Relaxed crystal structures

Ba2MnF6 (I4/mmm), relaxed in r2SCAN+U:
{"group": "I4/mmm", "cell": {"a": 4.195, "c": 16.149}, "sites": [["Mn", "2a", 0, 0, 0], ["Ba", "4e", 0, 0, 0.3456], ["F", "4c", 0, 0.5, 0], ["F", "4e", 0, 0, 0.1268], ["F", "4d", 0, 0.5, 0.25]]}

Cs7Mn2F11 (I4/mmm), relaxed in r2SCAN+U:
{"group": "I4/mmm", "cell": {"a": 4.308, "c": 47.333}, "sites": [["Cs", "2b", 0, 0, 0.5], ["Cs", "4e", 0, 0, 0.4076], ["Cs", "4e", 0, 0, 0.1552], ["Cs", "4e", 0, 0, 0.2813], ["Mn", "4e", 0, 0, 0.046], ["F", "2a", 0, 0, 0], ["F", "8g", 0, 0.5, 0.0464], ["F", "4e", 0, 0, 0.0906], ["F", "4e", 0, 0, 0.3437], ["F", "4e", 0, 0, 0.218]]}
